Relaxed crystal structures

AgInSi2As4 (I-4), relaxed in r2SCAN+rVV10:
{"group": "I-4", "cell": {"a": 5.825, "c": 10.98}, "sites": [["Ag", "2a", 0, 0, 0], ["In", "2c", 0, 0.5, 0.25], ["Si", "2b", 0, 0, 0.5], ["Si", "2d", 0, 0.5, 0.75], ["As", "8g", 0.2842, 0.2424, 0.1201]]}

AgHgCdInSe4 (I-4), relaxed in r2SCAN+rVV10:
{"group": "I-4", "cell": {"a": 6.118, "c": 12.03}, "sites": [["Ag", "2a", 0, 0, 0], ["In", "2b", 0, 0, 0.5], ["Cd", "2c", 0, 0.5, 0.25], ["Hg", "2d", 0, 0.5, 0.75], ["Se", "8g", 0.2509, 0.2541, 0.1221]]}

Ba2AgInTe4 (I-42m), relaxed in r2SCAN+rVV10:
{"group": "I-42m", "cell": {"a": 8.235, "c": 7.761}, "sites": [["Ag", "2a", 0, 0, 0], ["In", "2b", 0, 0, 0.5], ["Ba", "4c", 0, 0.5, 0], ["Te", "8i", 0.1817, 0.1817, 0.2589]]}

AgHgCd2InTeS4 (P1), relaxed in r2SCAN+rVV10:
{"group": "P1", "cell": {"a": 7.288, "b": 7.299, "c": 5.95, "alpha": 66.32, "beta": 65.81, "gamma": 80.89}, "sites": [["Ag", "1a", 0, 0, 0], ["In", "1a", 0.1744, 0.5966, 0.5901], ["Cd", "1a", 0.3824, 0.1687, 0.2663], ["Cd", "1a", 0.5957, 0.8211, 0.8217], ["Hg", "1a", 0.8071, 0.3915, 0.3497], ["S", "1a", 0.2838, 0.8949, 0.1722], ["Te", "1a", 0.4919, 0.4889, 0.7628], ["S", "1a", 0.6973, 0.08, 0.359], ["S", "1a", 0.9066, 0.7064, 0.9333], ["S", "1a", 0.0785, 0.2991, 0.5622]]}

AgHg3InTeS4 (P1), relaxed in r2SCAN+rVV10:
{"group": "P1", "cell": {"a": 7.323, "b": 7.275, "c": 5.974, "alpha": 66.35, "beta": 65.73, "gamma": 80.82}, "sites": [["Ag", "1a", 0, 0, 0], ["In", "1a", 0.1669, 0.6007, 0.5943], ["Hg", "1a", 0.3816, 0.1751, 0.2857], ["Hg", "1a", 0.5785, 0.8187, 0.8304], ["Hg", "1a", 0.8018, 0.3974, 0.3484], ["S", "1a", 0.2744, 0.9013, 0.1798], ["Te", "1a", 0.4836, 0.4852, 0.766], ["S", "1a", 0.6994, 0.0792, 0.3609], ["S", "1a", 0.8986, 0.7107, 0.936], ["S", "1a", 0.0672, 0.3022, 0.569]]}

AgHg2CdInTeS4 (C2221), relaxed in r2SCAN+rVV10:
{"group": "C222_1", "cell": {"a": 29.138, "b": 6.053, "c": 6.023}, "sites": [["Ag", "4a", 0.8419, 0, 0], ["In", "4a", 0.6557, 0, 0], ["Cd", "4a", 0.2505, 0, 0], ["Hg", "4a", 0.0656, 0, 0], ["Hg", "4a", 0.4432, 0, 0], ["Te", "4b", 0, 0.2322, 0.25], ["S", "8c", 0.7974, 0.2568, 0.2592], ["S", "8c", 0.8893, 0.2593, 0.7522]]}

Ag2Hg4Cd2In2TeS9 (C2), relaxed in r2SCAN+rVV10:
{"group": "C2", "cell": {"a": 29.096, "b": 5.96, "c": 5.929, "beta": 90.07}, "sites": [["Ag", "4c", 0.8446, 0, 0.7526], ["In", "4c", 0.6528, -0.0018, 0.7533], ["Cd", "4c", 0.2507, 0.0007, 0.747], ["Hg", "4c", 0.0612, 0.9947, 0.7285], ["Hg", "4c", 0.4491, 0.0234, 0.7384], ["Te", "2a", 0, 0.2344, 0], ["S", "2b", 0, 0.7724, 0.5], ["S", "4c", 0.7982, 0.2565, 0.0091], ["S", "4c", 0.7995, 0.7441, 0.4905], ["S", "4c", 0.893, 0.2662, 0.5107], ["S", "4c", 0.8937, 0.7458, 0.002]]}

AgHgCd2InTeS4 (C2221), relaxed in r2SCAN+rVV10:
{"group": "C222_1", "cell": {"a": 29.079, "b": 6.059, "c": 6.01}, "sites": [["Ag", "4a", 0.8432, 0, 0], ["In", "4a", 0.6558, 0, 0], ["Cd", "4a", 0.2506, 0, 0], ["Cd", "4a", 0.0664, 0, 0], ["Hg", "4a", 0.4446, 0, 0], ["Te", "4b", 0, 0.2258, 0.25], ["S", "8c", 0.7976, 0.256, 0.2584], ["S", "8c", 0.89, 0.2607, 0.7506]]}
